Relaxed point defects in CdAlSbS (R3m)

Each is one defect in a periodic cell, named by the atoms that it adds and removes. Nearby atoms may have rearranged, and its site needn't be the most stable one. Unless it was free, the lattice is the bulk crystal's, which may come from another functional.

Hf in place of one Cd atom (Al12Cd11HfS12Sb12, atomic moments summing to 1.1 μB), loosely relaxed in r2SCAN+rVV10:
48
Lattice="-8.5332 2.4633 -6.8494 -2.1333 -8.6216 -6.8494 -10.6665 1.2317 6.8494" pbc="T T T"
Al -10.665 -3.719 -10.508
Sb -12.807 -4.932 -9.62
Sb -8.531 -4.941 -9.583
Cd -16.971 -4.927 -6.873
Cd -10.681 -1.318 -6.909
Cd -8.57 -4.963 -6.815
Cd -12.797 -4.948 -6.85
Hf -8.55 2.432 -6.564
S -6.4 -6.17 -5.972
S -17.067 -2.478 -5.959
S -12.814 -2.481 -5.972
S -8.534 -2.48 -5.972
S -10.65 1.23 -5.993
S -14.9 -6.196 -5.934
S -10.703 -6.195 -5.908
Al -14.896 -6.188 -3.652
Al -6.413 -6.174 -3.693
Al -17.071 -2.481 -3.679
Al -12.803 -2.474 -3.693
Al -8.543 -2.491 -3.694
Al -4.277 -2.482 -3.693
Al -14.929 1.214 -3.691
Al -10.641 1.231 -3.678
Al -6.406 1.222 -3.66
Al -10.703 -6.195 -3.62
Sb -8.533 -7.411 -2.78
Sb -14.93 -3.708 -2.782
Sb -10.675 -3.708 -2.781
Sb -6.406 -3.713 -2.783
Sb -2.132 -3.702 -2.813
Sb -17.061 -0.012 -2.783
Sb -12.786 -0.008 -2.801
Sb -8.527 -0.028 -2.774
Sb -4.257 -0.015 -2.809
Cd -4.337 0.012 -0.055
Cd -14.968 -3.676 -0.03
Cd -6.403 -3.707 -0.017
Cd -10.611 -3.642 -0.024
Cd -17.058 -0.064 -0.033
Cd -12.779 -0.004 -0.031
Cd -8.539 -0.007 -0.004
S -12.757 -4.999 0.876
S -6.411 -1.253 0.879
S -14.914 -1.232 0.877
S -10.67 -1.211 0.91
S -17.084 2.511 0.873
Al -10.661 -1.212 3.191
Sb -10.683 1.201 4.263

Hf in place of one Cd atom (Al12Cd11HfS12Sb12, charge -2), relaxed in r2SCAN+rVV10:
48
Lattice="-8.5332 2.4633 -6.8494 -2.1333 -8.6216 -6.8494 -10.6665 1.2317 6.8494" pbc="T T T"
Al -10.689 -3.835 -10.539
Sb -8.532 -4.955 -9.545
Sb -12.835 -4.916 -9.494
Cd -9.443 -0.539 -7.373
Cd -6.593 -1.182 -6.868
Cd -8.591 -5.094 -6.757
Cd -16.897 -4.838 -6.841
Cd -14.849 -1.266 -6.799
Cd -12.789 -4.839 -6.721
Hf -8.564 2.092 -6.581
S -12.712 -2.396 -5.997
S -10.761 -6.28 -5.932
S -14.878 -6.205 -5.901
S -6.334 -6.123 -5.932
S -8.56 -2.693 -5.945
S -17.073 -2.404 -5.938
S -10.838 1.466 -5.829
Al -12.83 -2.481 -3.771
Al -10.726 -6.22 -3.654
Al -6.401 -6.154 -3.663
Al -17.078 -2.48 -3.661
Al -8.583 -2.546 -3.714
Al -4.311 -2.499 -3.704
Al -14.964 1.226 -3.692
Al -14.895 -6.184 -3.621
Al -6.388 1.231 -3.644
Al -10.746 1.271 -3.576
Sb -2.2 -3.808 -2.866
Sb -8.563 -0.03 -2.872
Sb -8.537 -7.393 -2.774
Sb -14.929 -3.708 -2.751
Sb -10.73 -3.742 -2.793
Sb -17.108 0.004 -2.812
Sb -12.863 -0.042 -2.763
Sb -4.25 -0.038 -2.777
Sb -6.443 -3.696 -2.726
Cd -8.591 -0.077 -0.082
Cd -10.743 -3.783 -0.031
Cd -14.858 -3.656 0.033
Cd -12.875 -0.024 0.006
Cd -4.416 0.099 -0.03
S -10.735 -1.301 0.796
S -12.815 -5.279 0.852
S -15.05 -1.162 0.875
S -6.439 -1.241 0.881
S -16.938 2.582 0.917
Al -10.751 -1.265 3.069
Sb -10.679 1.141 4.231

Hf in place of one Cd atom (Al12Cd11HfS12Sb12, charge -1, atomic moments summing to 0.6 μB), loosely relaxed in r2SCAN+rVV10:
48
Lattice="-8.5332 2.4633 -6.8494 -2.1333 -8.6216 -6.8494 -10.6665 1.2317 6.8494" pbc="T T T"
Al -10.695 -3.78 -10.551
Sb -8.544 -4.955 -9.581
Sb -12.826 -4.909 -9.499
Cd -9.46 -0.575 -7.287
Cd -6.55 -1.201 -6.884
Cd -8.599 -5.063 -6.824
Cd -16.914 -4.879 -6.843
Cd -14.845 -1.269 -6.795
Cd -12.773 -4.823 -6.745
Hf -8.607 2.099 -6.626
S -12.724 -2.401 -5.96
S -10.73 -6.263 -5.925
S -14.871 -6.2 -5.901
S -6.383 -6.116 -5.917
S -8.505 -2.706 -5.919
S -17.059 -2.445 -5.937
S -10.882 1.513 -5.839
Al -17.077 -2.489 -3.655
Al -12.832 -2.476 -3.73
Al -8.572 -2.547 -3.688
Al -4.308 -2.516 -3.695
Al -14.973 1.225 -3.686
Al -6.378 1.223 -3.675
Al -14.889 -6.197 -3.616
Al -10.727 -6.223 -3.642
Al -6.408 -6.154 -3.641
Al -10.757 1.276 -3.587
Sb -8.564 -0.023 -2.891
Sb -8.542 -7.402 -2.754
Sb -2.183 -3.782 -2.848
Sb -10.727 -3.74 -2.772
Sb -17.115 -0.007 -2.814
Sb -4.262 -0.042 -2.783
Sb -14.934 -3.719 -2.739
Sb -6.433 -3.699 -2.698
Sb -12.861 -0.028 -2.743
Cd -8.578 -0.048 -0.112
Cd -10.695 -3.79 -0.025
Cd -14.907 -3.7 0.02
Cd -12.861 -0.019 0.012
Cd -4.443 0.112 -0.042
S -12.815 -5.205 0.842
S -10.703 -1.292 0.78
S -15.031 -1.207 0.872
S -6.46 -1.229 0.882
S -16.953 2.571 0.885
Al -10.744 -1.278 3.055
Sb -10.672 1.114 4.21

Hf in place of one Cd atom (Al12Cd11HfS12Sb12, charge +1, atomic moments summing to 0.6 μB), loosely relaxed in r2SCAN+rVV10:
48
Lattice="-8.5332 2.4633 -6.8494 -2.1333 -8.6216 -6.8494 -10.6665 1.2317 6.8494" pbc="T T T"
Al -10.657 -3.716 -10.516
Sb -12.804 -4.93 -9.632
Sb -8.528 -4.937 -9.588
Cd -12.794 -4.954 -6.866
Cd -16.968 -4.9 -6.879
Cd -10.662 -1.37 -6.935
Cd -8.581 -4.964 -6.826
Hf -8.575 2.41 -6.599
S -6.407 -6.165 -5.968
S -17.064 -2.468 -5.954
S -12.802 -2.487 -5.974
S -8.526 -2.49 -5.961
S -10.663 1.2 -6.007
S -14.909 -6.186 -5.938
S -10.707 -6.19 -5.894
Al -14.901 -6.167 -3.654
Al -6.416 -6.175 -3.687
Al -17.069 -2.476 -3.674
Al -12.792 -2.47 -3.691
Al -8.537 -2.49 -3.68
Al -4.28 -2.491 -3.691
Al -14.92 1.215 -3.685
Al -10.657 1.22 -3.664
Al -10.696 -6.185 -3.605
Al -6.394 1.223 -3.646
Sb -8.534 -7.414 -2.771
Sb -14.925 -3.693 -2.788
Sb -10.671 -3.701 -2.767
Sb -6.402 -3.716 -2.773
Sb -2.127 -3.703 -2.821
Sb -17.053 -0.011 -2.779
Sb -12.787 -0.011 -2.786
Sb -8.525 -0.025 -2.771
Sb -4.248 -0.023 -2.816
Cd -4.368 0.044 -0.078
Cd -14.978 -3.68 -0.047
Cd -6.389 -3.706 -0.017
Cd -10.607 -3.635 -0.018
Cd -17.057 -0.074 -0.04
Cd -12.779 -0.005 -0.029
Cd -8.54 0.001 -0.002
S -12.763 -5.02 0.862
S -14.919 -1.244 0.878
S -10.664 -1.202 0.927
S -6.404 -1.247 0.881
S -17.119 2.502 0.878
Al -10.649 -1.206 3.212
Sb -10.691 1.221 4.265

Hf in place of one Cd atom (Al25Cd24HfS25Sb25, charge +2), relaxed in r2SCAN+rVV10:
100
Lattice="-10.6665 -6.1583 6.8494 0 12.3166 6.8494 -10.6665 6.1583 -6.8494" pbc="T T T"
Hf -10.667 6.161 -6.599
Al -12.774 4.943 -3.634
Al -8.555 4.944 -3.634
Al -10.664 8.598 -3.631
Sb -14.921 3.704 -2.784
Sb -10.664 3.675 -2.753
Sb -6.409 3.703 -2.785
Sb -12.817 7.404 -2.753
Sb -10.664 11.078 -2.784
Sb -8.513 7.404 -2.749
Cd -4.407 0.077 -0.057
Cd -12.776 0.007 0.007
Cd -8.543 0.01 0.004
Cd -16.918 0.08 -0.046
Cd -14.877 3.725 -0.014
Cd -10.663 3.703 0.015
Cd -6.449 3.725 -0.018
Cd -19.053 3.782 -0.044
Cd -2.263 3.766 -0.044
Cd -17.046 7.405 0.006
Cd -12.79 7.387 0.015
Cd -8.535 7.388 0.02
Cd -4.276 7.394 0.004
Cd -10.665 11.028 -0.017
Cd -14.928 11.071 0.003
Cd -6.398 11.07 0.004
Cd -12.805 14.635 -0.048
Cd -8.538 14.629 -0.045
S -17.024 2.485 0.909
S -12.787 2.465 0.9
S -8.539 2.467 0.9
S -4.304 2.482 0.902
S -14.923 6.165 0.899
S -10.664 6.159 0.898
S -6.403 6.164 0.9
S -12.799 9.845 0.899
S -8.529 9.847 0.899
S -10.671 13.507 0.903
Al -14.939 -1.213 3.181
Al -10.662 -1.188 3.189
Al -6.387 -1.211 3.179
Al -17.04 2.48 3.196
Al -12.796 2.479 3.182
Al -8.532 2.48 3.183
Al -4.288 2.478 3.19
Al -19.187 6.145 3.181
Al -2.141 6.141 3.176
Al -14.919 6.157 3.181
Al -10.664 6.162 3.184
Al -6.407 6.157 3.183
Al -17.029 9.837 3.187
Al -12.787 9.849 3.183
Al -8.539 9.85 3.182
Al -4.299 9.834 3.181
Al -10.667 13.524 3.19
Al -14.913 13.551 3.179
Al -6.42 13.553 3.173
Sb -12.792 -2.445 4.074
Sb -8.534 -2.444 4.076
Sb -14.92 1.237 4.098
Sb -6.408 1.239 4.099
Sb -10.665 1.263 4.109
Sb -17.056 4.938 4.099
Sb -12.794 4.932 4.099
Sb -8.534 4.934 4.103
Sb -4.272 4.935 4.098
Sb -19.183 8.622 4.074
Sb -14.908 8.612 4.107
Sb -10.663 8.622 4.101
Sb -6.42 8.612 4.108
Sb -2.147 8.619 4.069
Sb -17.056 12.308 4.075
Sb -12.801 12.31 4.1
Sb -8.53 12.311 4.097
Sb -4.275 12.308 4.063
Cd -10.664 1.277 6.864
Cd -12.803 4.923 6.852
Cd -8.523 4.927 6.856
Cd -14.891 8.599 6.862
Cd -10.659 8.629 6.853
Cd -6.439 8.599 6.863
S -10.664 -3.797 7.699
S -12.792 0.008 7.749
S -17.055 7.391 7.746
S -19.289 11.139 7.694
S -2.044 11.135 7.693
S -8.533 0.017 7.753
S -14.937 3.69 7.757
S -10.663 3.741 7.806
S -6.391 3.697 7.763
S -12.756 7.368 7.803
S -8.569 7.369 7.811
S -4.28 7.388 7.752
S -14.918 11.074 7.753
S -10.66 11.089 7.765
S -6.408 11.074 7.752
Al -10.665 3.684 10.075
Al -12.807 7.402 10.073
Al -8.523 7.4 10.082
Sb -10.668 6.158 11.147

Hf in place of one Cd atom (Al12Cd11HfS12Sb12, charge +2), relaxed in HSE06:
48
Lattice="-8.5332 2.4633 -6.8494 -2.1333 -8.6216 -6.8494 -10.6665 1.2317 6.8494" pbc="T T T"
Hf -10.676 -6.176 -13.505
Al -10.668 -3.747 -10.483
Sb -12.818 -4.93 -9.618
Sb -8.526 -4.937 -9.594
Cd -16.907 -4.869 -6.89
Cd -4.384 -4.89 -6.906
Cd -10.663 -1.379 -6.934
Cd -6.413 -1.378 -6.908
Cd -8.59 -4.971 -6.827
Cd -12.783 -4.945 -6.85
S -6.425 -6.17 -5.956
S -12.793 -2.476 -5.963
S -8.543 -2.498 -5.956
S -10.57 1.27 -6.015
S -14.896 -6.192 -5.912
S -10.706 -6.196 -5.887
S -17.046 -2.469 -5.944
Al -6.422 -6.172 -3.673
Al -17.07 -2.48 -3.665
Al -12.79 -2.46 -3.682
Al -8.54 -2.499 -3.673
Al -4.3 -2.501 -3.695
Al -14.91 1.213 -3.682
Al -14.949 -6.15 -3.633
Al -10.652 -6.164 -3.606
Al -10.635 1.231 -3.638
Al -6.434 1.234 -3.636
Sb -8.528 -7.425 -2.766
Sb -14.92 -3.687 -2.784
Sb -10.679 -3.696 -2.763
Sb -6.411 -3.719 -2.771
Sb -2.148 -3.716 -2.826
Sb -17.039 -0.016 -2.783
Sb -12.774 -0.004 -2.796
Sb -8.529 -0.039 -2.765
Sb -4.279 -0.028 -2.835
Cd -4.4 0.067 -0.097
Cd -6.371 -3.695 -0.015
Cd -10.523 -3.611 -0.038
Cd -12.775 -0.002 -0.036
Cd -8.531 0.001 0.002
S -17.18 2.525 0.848
S -12.791 -5.075 0.851
S -14.922 -1.242 0.877
S -10.666 -1.207 0.939
S -6.398 -1.243 0.887
Al -10.654 -1.275 3.218
Sb -10.679 1.209 4.219

Hf in place of one Cd atom (Al12Cd11HfS12Sb12, charge +1, atomic moments summing to 0.6 μB), relaxed in HSE06:
48
Lattice="-8.5332 2.4633 -6.8494 -2.1333 -8.6216 -6.8494 -10.6665 1.2317 6.8494" pbc="T T T"
Al -10.659 -3.719 -10.502
Sb -12.803 -4.932 -9.632
Sb -8.526 -4.943 -9.6
Cd -12.786 -4.953 -6.862
Cd -16.966 -4.913 -6.875
Cd -10.663 -1.352 -6.929
Cd -8.573 -4.966 -6.833
Hf -8.562 2.426 -6.6
S -6.407 -6.166 -5.962
S -17.057 -2.475 -5.955
S -12.799 -2.483 -5.97
S -8.531 -2.49 -5.964
S -10.647 1.222 -6.002
S -14.9 -6.192 -5.933
S -10.698 -6.195 -5.899
Al -6.414 -6.173 -3.679
Al -17.065 -2.483 -3.672
Al -12.795 -2.474 -3.687
Al -8.539 -2.496 -3.681
Al -4.286 -2.49 -3.693
Al -14.922 1.215 -3.685
Al -10.654 1.222 -3.656
Al -14.905 -6.174 -3.645
Al -10.686 -6.188 -3.608
Al -6.397 1.219 -3.65
Sb -8.53 -7.416 -2.772
Sb -14.923 -3.701 -2.786
Sb -10.674 -3.706 -2.774
Sb -6.404 -3.714 -2.776
Sb -2.134 -3.702 -2.82
Sb -17.051 -0.016 -2.789
Sb -12.786 -0.013 -2.798
Sb -8.526 -0.028 -2.784
Sb -4.253 -0.024 -2.813
Cd -4.356 0.041 -0.075
Cd -14.978 -3.683 -0.05
Cd -6.387 -3.702 -0.02
Cd -10.59 -3.645 -0.03
Cd -17.065 -0.073 -0.05
Cd -12.781 -0.006 -0.036
Cd -8.538 -0.001 -0.015
S -12.764 -5.013 0.872
S -14.925 -1.244 0.874
S -10.666 -1.215 0.917
S -6.402 -1.243 0.881
S -17.108 2.506 0.874
Al -10.652 -1.227 3.203
Sb -10.681 1.207 4.246

Hf in place of one Cd atom (Al12Cd11HfS12Sb12, atomic moments summing to 1 μB), loosely relaxed in HSE06:
48
Lattice="-8.5332 2.4633 -6.8494 -2.1333 -8.6216 -6.8494 -10.6665 1.2317 6.8494" pbc="T T T"
Hf -10.663 -6.176 -13.381
Al -10.67 -3.733 -10.504
Sb -12.808 -4.937 -9.622
Sb -8.532 -4.943 -9.591
Cd -16.971 -4.922 -6.883
Cd -12.796 -4.949 -6.851
Cd -10.681 -1.314 -6.916
Cd -8.566 -4.96 -6.823
S -6.402 -6.173 -5.966
S -17.062 -2.475 -5.957
S -12.811 -2.48 -5.967
S -8.537 -2.48 -5.967
S -10.643 1.233 -5.998
S -14.906 -6.192 -5.932
S -10.698 -6.193 -5.909
Al -6.412 -6.176 -3.685
Al -17.07 -2.481 -3.674
Al -12.802 -2.475 -3.686
Al -8.543 -2.489 -3.687
Al -4.273 -2.481 -3.687
Al -14.928 1.214 -3.683
Al -10.639 1.233 -3.682
Al -6.419 1.223 -3.654
Al -14.898 -6.193 -3.647
Al -10.711 -6.199 -3.618
Sb -8.536 -7.408 -2.788
Sb -14.929 -3.712 -2.787
Sb -10.674 -3.711 -2.788
Sb -6.402 -3.711 -2.789
Sb -2.13 -3.712 -2.819
Sb -17.064 -0.01 -2.789
Sb -12.783 -0.009 -2.804
Sb -8.534 -0.026 -2.775
Sb -4.265 -0.011 -2.814
Cd -4.333 0.011 -0.063
Cd -14.976 -3.676 -0.04
Cd -6.397 -3.703 -0.021
Cd -10.606 -3.642 -0.034
Cd -17.06 -0.071 -0.043
Cd -12.78 -0.003 -0.032
Cd -8.541 -0.007 -0.006
S -12.762 -4.982 0.879
S -14.917 -1.235 0.882
S -10.671 -1.217 0.913
S -6.408 -1.25 0.884
S -17.075 2.498 0.879
Al -10.666 -1.21 3.198
Sb -10.688 1.201 4.262

Hf in place of one Cd atom (Al12Cd11HfS12Sb12, charge -2), relaxed in HSE06:
48
Lattice="-8.5332 2.4633 -6.8494 -2.1333 -8.6216 -6.8494 -10.6665 1.2317 6.8494" pbc="T T T"
Al -10.689 -3.849 -10.539
Sb -8.524 -4.957 -9.545
Sb -12.839 -4.911 -9.491
Cd -9.469 -0.55 -7.374
Cd -16.903 -4.837 -6.854
Cd -6.598 -1.178 -6.874
Cd -8.584 -5.081 -6.767
Cd -14.85 -1.251 -6.805
Cd -12.778 -4.845 -6.728
Hf -8.55 2.094 -6.562
S -12.747 -2.415 -5.978
S -10.743 -6.28 -5.932
S -14.884 -6.192 -5.904
S -6.34 -6.127 -5.931
S -8.556 -2.693 -5.937
S -17.064 -2.407 -5.936
S -10.828 1.477 -5.83
Al -12.838 -2.483 -3.75
Al -10.733 -6.224 -3.652
Al -6.405 -6.154 -3.66
Al -8.578 -2.557 -3.706
Al -17.074 -2.477 -3.656
Al -4.305 -2.493 -3.701
Al -14.972 1.219 -3.686
Al -6.407 1.239 -3.658
Al -14.887 -6.189 -3.62
Al -10.731 1.28 -3.581
Sb -2.185 -3.809 -2.896
Sb -8.562 -0.042 -2.879
Sb -8.54 -7.399 -2.779
Sb -14.931 -3.716 -2.754
Sb -10.733 -3.746 -2.792
Sb -17.121 0.007 -2.804
Sb -12.852 -0.033 -2.76
Sb -4.265 -0.019 -2.787
Sb -6.425 -3.694 -2.722
Cd -8.604 -0.081 -0.089
Cd -10.738 -3.79 -0.033
Cd -14.865 -3.662 0.017
Cd -12.872 -0.015 0.008
Cd -4.403 0.094 -0.035
S -10.743 -1.31 0.804
S -12.819 -5.266 0.853
S -15.045 -1.168 0.875
S -6.443 -1.227 0.883
S -16.927 2.579 0.907
Al -10.748 -1.257 3.08
Sb -10.676 1.135 4.246

Hf in place of one Cd atom (Al12Cd11HfS12Sb12, charge -1, atomic moments summing to 0.6 μB), loosely relaxed in HSE06:
48
Lattice="-8.5332 2.4633 -6.8494 -2.1333 -8.6216 -6.8494 -10.6665 1.2317 6.8494" pbc="T T T"
Al -10.695 -3.779 -10.549
Sb -8.548 -4.958 -9.589
Sb -12.821 -4.909 -9.512
Cd -9.47 -0.589 -7.29
Cd -16.914 -4.869 -6.853
Cd -6.561 -1.189 -6.891
Cd -8.596 -5.057 -6.826
Cd -4.248 -4.933 -6.833
Cd -12.773 -4.832 -6.754
Cd -14.845 -1.26 -6.797
Hf -8.58 2.104 -6.628
S -10.727 -6.264 -5.924
S -14.883 -6.196 -5.9
S -6.388 -6.125 -5.917
S -8.5 -2.707 -5.911
S -17.055 -2.447 -5.932
S -12.759 -2.427 -5.939
S -10.854 1.521 -5.842
Al -8.567 -2.555 -3.681
Al -12.835 -2.482 -3.708
Al -4.307 -2.508 -3.695
Al -14.972 1.224 -3.685
Al -6.384 1.225 -3.662
Al -14.902 -6.192 -3.613
Al -10.722 -6.219 -3.638
Al -6.407 -6.156 -3.64
Al -17.076 -2.492 -3.648
Al -10.754 1.281 -3.588
Sb -2.178 -3.772 -2.869
Sb -8.568 -0.027 -2.896
Sb -8.539 -7.402 -2.762
Sb -10.722 -3.742 -2.766
Sb -17.106 -0.01 -2.816
Sb -12.857 -0.027 -2.752
Sb -4.268 -0.037 -2.782
Sb -14.936 -3.718 -2.739
Sb -6.424 -3.7 -2.707
Cd -8.591 -0.049 -0.121
Cd -10.697 -3.796 -0.019
Cd -12.863 -0.017 0.004
Cd -4.429 0.104 -0.043
S -12.823 -5.192 0.847
S -10.71 -1.293 0.793
S -15.028 -1.207 0.872
S -6.464 -1.219 0.88
S -16.945 2.569 0.897
Al -10.738 -1.287 3.07
Sb -10.678 1.118 4.194
